Relaxed structures: Aea2 Si2CN4(100) on Fm-3m Cs2SnCl6(100)

3 cells of Si2CN4(100) on 2 of Cs2SnCl6(100), with [013] along [001]; the film is strained by +4.4% and +0.3% in the plane and −2.5% along its normal. The learned potential PET-MAD placed the film on the substrate, for up to three pairs of terminations. DFT then relaxed up to 6 Å on each side of the interface, with the rest of the substrate held and the rest of the film rigid, and the same atoms of each slab alone.

The interface (21 C, 48 Cl, 16 Cs, 84 N, 42 Si and 8 Sn atoms), relaxed in r2SCAN+rVV10:
219
Lattice="7.2744 7.2744 0 -7.2744 7.2744 0 0 0 53.76" pbc="T T F"
Cl 3.633 3.631 7.126
Cl 3.633 10.906 7.126
Cs -3.644 7.272 7.321
Cs 3.63 7.272 7.321
Cl -5.363 5.366 9.608
Cl -1.912 5.363 9.601
Cl 1.911 5.366 9.608
Cl 5.363 5.363 9.601
Cl -5.368 9.174 9.608
Cl -1.913 9.172 9.604
Cl 1.907 9.174 9.608
Cl 5.361 9.172 9.604
Sn -3.639 10.906 9.592
Sn 3.636 10.906 9.592
Cl -3.634 3.636 12.045
Cl -3.634 10.91 12.045
Cs 0.003 3.636 12.184
Cs -3.635 7.272 12.242
Cs 3.639 7.272 12.242
Cs 0.003 10.91 12.184
Cl -0.003 7.273 12.35
Cl 7.272 7.273 12.35
Sn 0 0 14.806
Cl -1.734 1.734 14.806
Cl 1.734 1.734 14.806
Cl -5.541 5.541 14.806
Cl -1.734 5.541 14.806
Cl 1.734 5.541 14.806
Cl 5.541 5.541 14.806
Sn 0 7.274 14.806
Cl -1.734 9.008 14.806
Cl 1.734 9.008 14.806
Cl 0 0 17.258
Cl 0 7.274 17.258
Cs 0 3.637 17.378
Cs -3.637 7.274 17.378
Cs 3.637 7.274 17.378
Cs 0 10.912 17.378
Cl -3.637 3.637 17.498
Cl 3.637 3.637 17.498
Cl -1.904 1.904 19.95
Cl 1.904 1.904 19.95
Sn -3.637 3.637 19.95
Sn 3.637 3.637 19.95
Cl -5.371 5.371 19.95
Cl -1.904 5.371 19.95
Cl 1.904 5.371 19.95
Cl 5.371 5.371 19.95
Cl -1.904 9.178 19.95
Cl 1.904 9.178 19.95
Cl -3.64 3.645 22.409
Cl -3.63 10.896 22.401
Cl -0.198 7.23 22.54
Cs 3.709 7.318 22.507
Cs -0.024 3.562 22.559
Cs -3.725 7.242 22.614
Cs -0.049 10.938 22.561
Cl 7.211 7.226 22.654
Cl 1.859 5.578 24.786
Sn 0.1 7.232 24.913
Cl -5.551 8.94 25.047
Cl 1.679 9.012 25.014
Sn 7.214 7.256 25.121
Cl -1.704 1.729 25.201
Cl 5.482 5.565 25.224
Cl 1.619 12.777 25.167
Cl -1.65 8.856 25.338
Cl -1.358 5.526 25.652
Cl 2.581 7.238 27.706
Cl -6.95 7.418 27.694
Cs 1.568 3.808 27.826
Cs -0.351 11.03 27.884
N 5.117 6.249 29.163
N 0.159 6.339 29.21
N -4.625 6.458 29.255
Si 1.63 7.023 29.554
Si 6.485 7.004 29.638
Si -3.238 7.001 29.872
N -2.765 8.613 29.851
C -2.888 9.825 30.026
N -2.949 11.019 30.137
N 1.987 11.069 30.148
N -0.698 1.343 30.19
C -0.625 2.559 30.212
N -0.503 3.762 30.233
N 1.698 8.655 30.166
C 1.858 9.858 30.169
Si -5.388 5.515 30.412
Si -0.576 5.515 30.435
Si 4.272 5.531 30.386
N 2.594 5.923 30.576
N 0.208 13.198 30.593
N -2.246 5.891 30.69
N 5.023 5.887 31.943
N -4.664 5.889 31.98
N 0.175 5.894 31.977
Si 1.85 5.49 32.111
Si -0.569 12.753 32.114
Si -3.006 5.433 32.204
N 2.056 3.79 32.447
N -0.372 11.062 32.437
C 2.034 2.583 32.604
N -2.805 3.77 32.564
C -0.41 9.856 32.62
N -5.22 8.645 32.743
C 4.443 9.832 32.676
N 4.455 8.625 32.789
N -0.42 8.653 32.792
Si 4.273 6.934 33.112
Si -5.428 6.96 33.116
Si -0.575 6.954 33.119
N -2.247 6.541 33.308
N 2.601 6.534 33.289
N 0.173 13.82 33.285
N -4.676 6.536 34.625
N 0.173 6.536 34.625
N 5.023 6.536 34.625
Si -3.004 6.936 34.81
Si 1.846 6.936 34.81
Si 6.696 6.936 34.81
N -0.488 1.36 35.155
N -2.912 8.635 35.155
N 1.937 8.635 35.155
C -0.366 2.56 35.301
C -2.79 9.834 35.301
C 2.059 9.834 35.301
N -0.227 3.765 35.43
N -2.652 11.039 35.43
N 2.198 11.039 35.43
Si -5.404 5.44 35.769
Si -0.554 5.44 35.769
Si 4.295 5.44 35.769
N -2.233 5.853 35.947
N 2.617 5.853 35.947
N 0.192 13.128 35.947
N -4.659 5.854 37.289
N 0.191 5.854 37.289
N 5.04 5.854 37.289
Si -2.98 5.442 37.467
Si 1.87 5.442 37.467
Si -0.555 12.716 37.467
N -2.639 3.771 37.803
N 2.211 3.771 37.803
N -0.214 11.045 37.803
C 2.061 2.566 37.935
C -0.364 9.84 37.935
C 4.486 9.84 37.935
N -5.327 8.64 38.087
N -0.477 8.64 38.087
N 4.372 8.64 38.087
Si -5.426 6.94 38.424
Si -0.576 6.94 38.424
Si 4.274 6.94 38.424
N -2.248 6.537 38.609
N 2.602 6.537 38.609
N 0.177 13.811 38.609
N -4.676 6.536 39.937
N 0.173 6.536 39.937
N 5.023 6.536 39.937
Si -3.004 6.936 40.121
Si 1.846 6.936 40.121
Si 6.696 6.936 40.121
N -0.488 1.36 40.466
N -2.912 8.635 40.466
N 1.937 8.635 40.466
C -0.366 2.56 40.612
C -2.79 9.834 40.612
C 2.059 9.834 40.612
N -0.227 3.765 40.742
N -2.652 11.039 40.742
N 2.198 11.039 40.742
Si -5.404 5.44 41.081
Si -0.554 5.44 41.081
Si 4.295 5.44 41.081
N -2.233 5.853 41.259
N 2.617 5.853 41.259
N 0.192 13.128 41.259
N -4.654 5.868 42.594
N 0.196 5.868 42.594
N 5.046 5.868 42.594
Si -2.981 5.456 42.778
Si 1.868 5.456 42.778
Si -0.557 12.73 42.778
N -2.759 3.772 43.15
N 2.09 3.772 43.15
N -0.334 11.046 43.15
C 2.053 2.563 43.278
C -0.372 9.838 43.278
C 4.477 9.838 43.278
N -5.208 8.63 43.418
N -0.358 8.63 43.418
N 4.492 8.63 43.418
Si -5.405 6.948 43.742
Si -0.555 6.948 43.742
Si 4.294 6.948 43.742
N -2.228 6.524 43.924
N 2.621 6.524 43.924
N 0.196 13.799 43.924
N -4.652 6.448 45.257
N 0.198 6.448 45.257
N 5.048 6.448 45.257
Si -2.97 6.806 45.519
Si 1.88 6.806 45.519
Si 6.729 6.806 45.519
N -0.439 1.266 45.808
N -2.864 8.54 45.808
N 1.986 8.54 45.808
C -0.413 2.461 45.887
N -0.308 3.687 45.943
C -2.838 9.735 45.887
C 2.012 9.735 45.887
N -2.733 10.961 45.943
N 2.117 10.961 45.943
Si -0.818 5.279 46.012
Si 4.032 5.279 46.012
Si 1.607 12.554 46.012
N -2.238 5.774 46.61
N 2.611 5.774 46.61
N 0.187 13.049 46.61

The strained slab of Aea2 Si2CN4(100) alone (21 C, 84 N and 42 Si atoms), relaxed in r2SCAN+rVV10:
147
Lattice="7.2744 7.2744 0 -7.2744 7.2744 0 0 0 30.72" pbc="T T F"
N -4.692 6.592 6.682
N 0.157 6.592 6.682
N 5.007 6.593 6.682
N -0.375 1.437 7.335
Si -3.281 7.114 7.276
Si 1.569 7.114 7.276
Si 6.418 7.114 7.276
N -2.8 8.711 7.335
N 2.05 8.711 7.335
C -0.45 2.661 7.411
C -2.874 9.936 7.411
C 1.975 9.936 7.411
N -0.47 3.857 7.497
N -2.894 11.132 7.497
N 1.955 11.132 7.497
Si -5.432 5.586 7.786
Si -0.582 5.586 7.786
Si 4.268 5.586 7.786
N -2.263 5.959 8.054
N 2.587 5.959 8.054
N 0.162 13.234 8.054
N -4.688 5.872 9.377
N 0.162 5.872 9.377
N 5.012 5.872 9.377
Si -3.017 5.441 9.561
Si 1.833 5.441 9.561
Si -0.592 12.716 9.561
N -2.803 3.759 9.882
N 2.046 3.759 9.882
N -0.378 11.034 9.882
C 2.018 2.551 10.032
C -0.407 9.825 10.031
C 4.443 9.825 10.031
N -5.247 8.617 10.178
N -0.397 8.617 10.178
N 4.452 8.617 10.178
Si -5.441 6.926 10.531
Si -0.592 6.926 10.531
Si 4.258 6.926 10.531
N -2.265 6.515 10.716
N 2.585 6.515 10.716
N 0.16 13.79 10.716
N -4.692 6.514 12.043
N 0.157 6.514 12.043
N 5.007 6.514 12.043
Si -3.02 6.914 12.228
Si 1.83 6.914 12.228
Si 6.68 6.914 12.228
N -0.503 1.338 12.573
N -2.928 8.613 12.573
N 1.921 8.613 12.573
C -0.382 2.538 12.718
C -2.806 9.812 12.718
C 2.043 9.812 12.718
N -0.243 3.743 12.848
N -2.668 11.017 12.848
N 2.182 11.017 12.848
Si -0.57 5.418 13.187
Si 4.279 5.418 13.187
Si 1.854 12.693 13.187
N -2.249 5.831 13.365
N 2.601 5.832 13.365
N 0.176 13.106 13.365
N -4.675 5.832 14.707
N 0.175 5.832 14.707
N 5.024 5.832 14.707
Si -2.996 5.42 14.885
Si 1.854 5.42 14.885
Si -0.571 12.695 14.885
N -2.655 3.749 15.221
N 2.195 3.749 15.221
N -0.23 11.023 15.221
C 2.045 2.544 15.353
C -0.38 9.818 15.353
C 4.47 9.818 15.353
N -5.343 8.618 15.505
N -0.493 8.618 15.505
N 4.356 8.618 15.505
Si -5.442 6.918 15.842
Si -0.592 6.918 15.842
Si 4.258 6.918 15.842
N -2.264 6.515 16.027
N 2.586 6.515 16.027
N 0.161 13.789 16.027
N -4.692 6.514 17.354
N 0.157 6.514 17.354
N 5.007 6.514 17.354
Si -3.02 6.914 17.539
Si 1.83 6.914 17.539
Si 6.68 6.914 17.539
N -0.503 1.338 17.884
N -2.928 8.613 17.884
N 1.921 8.613 17.884
C -0.382 2.538 18.03
C -2.806 9.812 18.03
C 2.043 9.812 18.03
N -0.243 3.743 18.16
N -2.668 11.017 18.16
N 2.182 11.017 18.16
Si -0.57 5.418 18.498
Si 4.279 5.418 18.498
Si 1.854 12.693 18.498
N -2.249 5.831 18.677
N 2.601 5.832 18.677
N 0.176 13.106 18.677
N -4.67 5.846 20.011
N 0.18 5.846 20.011
N 5.03 5.846 20.011
Si -2.997 5.434 20.196
Si 1.852 5.434 20.196
Si -0.573 12.708 20.196
N -2.775 3.75 20.567
N 2.074 3.75 20.567
N -0.35 11.024 20.567
C 2.036 2.541 20.696
C -0.388 9.816 20.696
C 4.461 9.816 20.696
N -5.224 8.608 20.836
N -0.374 8.608 20.836
N 4.476 8.608 20.836
Si -5.421 6.926 21.159
Si -0.571 6.926 21.159
Si 4.278 6.926 21.159
N -2.244 6.502 21.342
N 2.605 6.502 21.342
N 0.18 13.777 21.342
N -4.668 6.426 22.675
N 0.182 6.426 22.675
N 5.032 6.426 22.675
Si -2.986 6.784 22.937
Si 1.864 6.784 22.937
Si 6.713 6.784 22.937
N -0.455 1.244 23.226
N -2.88 8.519 23.226
N 1.97 8.519 23.226
C -0.429 2.439 23.305
C -2.854 9.714 23.305
C 1.996 9.714 23.305
N -0.324 3.665 23.361
Si -0.834 5.257 23.43
Si 4.016 5.258 23.43
N -2.749 10.939 23.361
N 2.101 10.939 23.361
Si 1.591 12.532 23.43
N -2.254 5.752 24.028
N 2.595 5.752 24.028
N 0.171 13.027 24.028
